Relaxed structures from a DFT study of CH3CC adsorbed on Sc/Si-terminated ScSi(010) (axes c < a < b)

They can include metastable forms and reference structures, such as a clean host or a free molecule. Learned potentials proposed many of the starting structures, and made any amorphous part.

A slab (C3H3Sc32Si32), relaxed in rev-vdW-DF2 with the first 32 atoms held:
70
Lattice="10.8048 0 0 -0.896 10.7675 0 0 0 25" pbc="T T F"
Sc 0.619 0.673 6
Sc 6.022 0.673 6
Sc 3.096 3.365 6
Sc 8.499 3.365 6
Sc 0.171 6.057 6
Sc 5.574 6.057 6
Sc 2.648 8.749 6
Sc 8.051 8.749 6
Si 3.321 0.673 6.562
Si 8.723 0.673 6.562
Si 0.395 3.365 6.562
Si 5.798 3.365 6.562
Si 2.873 6.057 6.562
Si 8.275 6.057 6.562
Si -0.053 8.749 6.562
Si 5.35 8.749 6.562
Si 4.559 2.019 8.182
Si 9.961 2.019 8.182
Si 1.634 4.711 8.182
Si 7.036 4.711 8.182
Si 4.111 7.403 8.182
Si 9.514 7.403 8.182
Si 1.186 10.095 8.182
Si 6.588 10.095 8.182
Sc 1.858 2.019 8.744
Sc 7.26 2.019 8.744
Sc 4.335 4.711 8.744
Sc 9.738 4.711 8.744
Sc 1.41 7.403 8.744
Sc 6.812 7.403 8.744
Sc 3.887 10.095 8.744
Sc 9.289 10.095 8.744
Sc 4.517 2.013 10.947
Sc 9.987 2.005 10.909
Sc 7.007 4.733 10.894
Sc 1.664 4.696 10.963
Sc 4.123 7.388 10.954
Sc 9.509 7.444 10.951
Sc 1.18 10.096 10.951
Sc 6.591 10.054 10.952
Si 7.19 1.95 11.42
Si 9.79 4.785 11.403
Si 1.85 2.027 11.544
Si 4.34 4.691 11.543
Si 1.413 7.396 11.504
Si 6.828 7.392 11.55
Si 3.885 10.085 11.494
Si 9.279 10.105 11.548
Si 8.483 3.385 12.681
Si 0.626 0.672 13.167
Si 6.023 0.668 13.167
Si 3.09 3.357 13.224
Si 5.582 6.041 13.183
Si 0.177 6.053 13.155
Si 2.653 8.741 13.169
Si 8.053 8.749 13.217
Sc 3.332 0.66 13.597
Sc 2.868 6.05 13.605
Sc -0.046 8.736 13.599
Sc 5.347 8.752 13.604
Sc 8.736 0.879 13.725
Sc 0.156 3.339 13.696
Sc 5.96 3.365 13.651
Sc 8.298 5.846 13.686
C 8.526 3.71 14.576
C 8.958 2.583 15.268
C 9.145 2.627 16.769
H 10.141 2.249 17.059
H 9.016 3.645 17.182
H 8.421 1.963 17.273

A slab (C3H3Sc32Si32), relaxed in rev-vdW-DF2 with the first 32 atoms held:
70
Lattice="10.8048 0 0 -0.896 10.7675 0 0 0 25" pbc="T T F"
Sc 0.619 0.673 6
Sc 6.022 0.673 6
Sc 3.096 3.365 6
Sc 8.499 3.365 6
Sc 0.171 6.057 6
Sc 5.574 6.057 6
Sc 2.648 8.749 6
Sc 8.051 8.749 6
Si 3.321 0.673 6.562
Si 8.723 0.673 6.562
Si 0.395 3.365 6.562
Si 5.798 3.365 6.562
Si 2.873 6.057 6.562
Si 8.275 6.057 6.562
Si -0.053 8.749 6.562
Si 5.35 8.749 6.562
Si 4.559 2.019 8.182
Si 9.961 2.019 8.182
Si 1.634 4.711 8.182
Si 7.036 4.711 8.182
Si 4.111 7.403 8.182
Si 9.514 7.403 8.182
Si 1.186 10.095 8.182
Si 6.588 10.095 8.182
Sc 1.858 2.019 8.744
Sc 7.26 2.019 8.744
Sc 4.335 4.711 8.744
Sc 9.738 4.711 8.744
Sc 1.41 7.403 8.744
Sc 6.812 7.403 8.744
Sc 3.887 10.095 8.744
Sc 9.289 10.095 8.744
Sc 4.56 2.019 10.94
Sc 9.963 2.02 10.946
Sc 7.022 4.724 10.923
Sc 4.111 7.403 10.937
Sc 9.514 7.403 10.94
Sc 1.2 10.081 10.923
Sc 1.623 4.699 10.954
Sc 6.601 10.108 10.954
Si 1.861 2.013 11.495
Si 7.259 2.025 11.499
Si 4.319 4.708 11.502
Si 9.731 4.714 11.495
Si 1.408 7.386 11.502
Si 6.814 7.42 11.502
Si 3.905 10.098 11.501
Si 9.296 10.094 11.498
Si 0.671 0.627 13.076
Si 8.449 3.412 13.076
Si 6.052 0.684 13.172
Si 3.065 3.353 13.175
Si 0.163 6.025 13.175
Si 5.562 6.068 13.156
Si 2.661 8.738 13.156
Si 8.059 8.779 13.172
Sc 3.338 0.658 13.57
Sc 5.782 3.38 13.573
Sc 2.863 6.047 13.586
Sc 8.259 6.073 13.571
Sc -0.036 8.734 13.573
Sc 5.36 8.759 13.589
Sc 8.825 0.783 13.742
Sc 0.304 3.265 13.723
C 9.888 1.937 15.436
C 10.55 2.653 16.207
H 1.556 3.316 17.12
H 0.232 4.505 17.148
C 0.464 3.429 17.216
H 0.184 3.093 18.228

A slab (C3H3Sc32Si32), relaxed in rev-vdW-DF2 with the first 32 atoms held:
70
Lattice="10.8048 0 0 -0.896 10.7675 0 0 0 25" pbc="T T F"
Sc 0.619 0.673 6
Sc 6.022 0.673 6
Sc 3.096 3.365 6
Sc 8.499 3.365 6
Sc 0.171 6.057 6
Sc 5.574 6.057 6
Sc 2.648 8.749 6
Sc 8.051 8.749 6
Si 3.321 0.673 6.562
Si 8.723 0.673 6.562
Si 0.395 3.365 6.562
Si 5.798 3.365 6.562
Si 2.873 6.057 6.562
Si 8.275 6.057 6.562
Si -0.053 8.749 6.562
Si 5.35 8.749 6.562
Si 4.559 2.019 8.182
Si 9.961 2.019 8.182
Si 1.634 4.711 8.182
Si 7.036 4.711 8.182
Si 4.111 7.403 8.182
Si 9.514 7.403 8.182
Si 1.186 10.095 8.182
Si 6.588 10.095 8.182
Sc 1.858 2.019 8.744
Sc 7.26 2.019 8.744
Sc 4.335 4.711 8.744
Sc 9.738 4.711 8.744
Sc 1.41 7.403 8.744
Sc 6.812 7.403 8.744
Sc 3.887 10.095 8.744
Sc 9.289 10.095 8.744
Sc 7.053 4.687 10.909
Sc 4.087 7.431 10.894
Sc 6.591 10.137 10.947
Sc 4.576 1.99 10.963
Sc 9.959 2.025 10.951
Sc 1.593 4.712 10.951
Sc 9.554 7.403 10.952
Sc 1.202 10.084 10.954
Si 4.266 4.652 11.403
Si 6.876 7.478 11.419
Si 1.865 2.017 11.504
Si 7.251 2.026 11.544
Si 9.726 4.721 11.548
Si 1.422 7.388 11.55
Si 3.908 10.092 11.543
Si 9.299 10.098 11.494
Si 5.552 6.071 12.681
Si 0.627 0.67 13.169
Si 6.029 0.681 13.224
Si 3.1 3.36 13.155
Si 8.5 3.359 13.167
Si 0.171 6.055 13.217
Si 2.665 8.742 13.183
Si 8.056 8.748 13.166
Sc 3.327 0.679 13.605
Sc 8.736 0.663 13.597
Sc 0.408 3.359 13.599
Sc -0.057 8.752 13.604
Sc 5.803 3.605 13.696
Sc 8.07 6.028 13.726
Sc 3.085 6.051 13.687
Sc 5.363 8.587 13.65
C 5.232 6.001 14.576
C 6.391 5.669 15.269
C 6.363 5.482 16.77
H 6.945 4.597 17.079
H 5.334 5.39 17.166
H 6.839 6.342 17.275

A slab (C3H3Sc32Si32), relaxed in rev-vdW-DF2 with the first 32 atoms held:
70
Lattice="10.8048 0 0 -0.896 10.7675 0 0 0 25" pbc="T T F"
Sc 0.619 0.673 6
Sc 6.022 0.673 6
Sc 3.096 3.365 6
Sc 8.499 3.365 6
Sc 0.171 6.057 6
Sc 5.574 6.057 6
Sc 2.648 8.749 6
Sc 8.051 8.749 6
Si 3.321 0.673 6.562
Si 8.723 0.673 6.562
Si 0.395 3.365 6.562
Si 5.798 3.365 6.562
Si 2.873 6.057 6.562
Si 8.275 6.057 6.562
Si -0.053 8.749 6.562
Si 5.35 8.749 6.562
Si 4.559 2.019 8.182
Si 9.961 2.019 8.182
Si 1.634 4.711 8.182
Si 7.036 4.711 8.182
Si 4.111 7.403 8.182
Si 9.514 7.403 8.182
Si 1.186 10.095 8.182
Si 6.588 10.095 8.182
Sc 1.858 2.019 8.744
Sc 7.26 2.019 8.744
Sc 4.335 4.711 8.744
Sc 9.738 4.711 8.744
Sc 1.41 7.403 8.744
Sc 6.812 7.403 8.744
Sc 3.887 10.095 8.744
Sc 9.289 10.095 8.744
Sc 4.529 2.041 10.894
Sc 1.144 10.088 10.947
Sc 6.614 10.08 10.909
Sc 9.991 2.004 10.964
Sc 1.646 4.696 10.954
Sc 7.032 4.751 10.951
Sc 4.114 7.363 10.952
Sc 9.507 7.404 10.951
Si 7.314 2.093 11.402
Si 3.817 10.025 11.419
Si 1.862 1.999 11.543
Si 9.74 4.703 11.504
Si 1.408 7.393 11.494
Si 6.801 7.413 11.548
Si 9.282 10.102 11.543
Si 4.351 4.7 11.55
Si 6.005 0.694 12.681
Si 0.613 0.665 13.224
Si 3.104 3.35 13.183
Si 8.504 3.361 13.156
Si 0.175 6.049 13.169
Si 5.576 6.058 13.218
Si 2.651 8.744 13.167
Si 8.058 8.746 13.165
Sc 3.482 0.673 13.65
Sc 0.39 3.358 13.605
Sc 8.282 6.044 13.599
Sc 2.869 6.061 13.604
Sc -0.041 8.736 13.597
Sc 8.484 0.645 13.696
Sc 5.82 3.154 13.686
Sc 5.365 8.959 13.727
C 6.05 1.014 14.576
C 5.602 10.663 15.268
C 5.813 10.713 16.765
H 6.867 10.5 17.023
H 6.438 0.926 17.199
H 5.228 9.931 17.279

A slab (C3H3Sc32Si32), relaxed in rev-vdW-DF2 with the first 32 atoms held:
70
Lattice="10.8048 0 0 -0.896 10.7675 0 0 0 25" pbc="T T F"
Sc 0.619 0.673 6
Sc 6.022 0.673 6
Sc 3.096 3.365 6
Sc 8.499 3.365 6
Sc 0.171 6.057 6
Sc 5.574 6.057 6
Sc 2.648 8.749 6
Sc 8.051 8.749 6
Si 3.321 0.673 6.562
Si 8.723 0.673 6.562
Si 0.395 3.365 6.562
Si 5.798 3.365 6.562
Si 2.873 6.057 6.562
Si 8.275 6.057 6.562
Si -0.053 8.749 6.562
Si 5.35 8.749 6.562
Si 4.559 2.019 8.182
Si 9.961 2.019 8.182
Si 1.634 4.711 8.182
Si 7.036 4.711 8.182
Si 4.111 7.403 8.182
Si 9.514 7.403 8.182
Si 1.186 10.095 8.182
Si 6.588 10.095 8.182
Sc 1.858 2.019 8.744
Sc 7.26 2.019 8.744
Sc 4.335 4.711 8.744
Sc 9.738 4.711 8.744
Sc 1.41 7.403 8.744
Sc 6.812 7.403 8.744
Sc 3.887 10.095 8.744
Sc 9.289 10.095 8.744
Sc 4.564 2.018 10.94
Sc 9.989 2.019 10.938
Sc 1.636 4.684 10.938
Sc 7.035 4.739 10.937
Sc 4.106 7.401 10.937
Sc 9.486 7.402 10.937
Sc 1.188 10.091 10.94
Sc 6.59 10.1 10.937
Si 1.88 1.999 11.534
Si 7.276 2.034 11.453
Si 4.335 4.711 11.513
Si 9.738 4.711 11.485
Si 1.396 7.387 11.453
Si 6.79 7.423 11.532
Si 3.889 10.093 11.519
Si 9.29 10.095 11.513
Si 6.079 0.731 13.074
Si 8.503 3.37 13.141
Si 0.167 6.053 13.141
Si 2.596 8.688 13.075
Si 0.648 0.664 13.185
Si 3.109 3.337 13.184
Si 5.56 6.089 13.181
Si 8.018 8.76 13.181
Sc 8.731 0.691 13.574
Sc 0.39 3.371 13.574
Sc 5.816 3.377 13.57
Sc 2.855 6.048 13.574
Sc 8.28 6.053 13.575
Sc -0.063 8.73 13.57
Sc 3.431 0.574 13.754
Sc 5.225 8.864 13.768
C 4.012 9.988 15.336
C 3.228 10.72 15.999
H 2.353 0.594 17.031
C 3.45 0.582 17.145
H 3.769 1.629 17.275
H 3.681 0.04 18.078
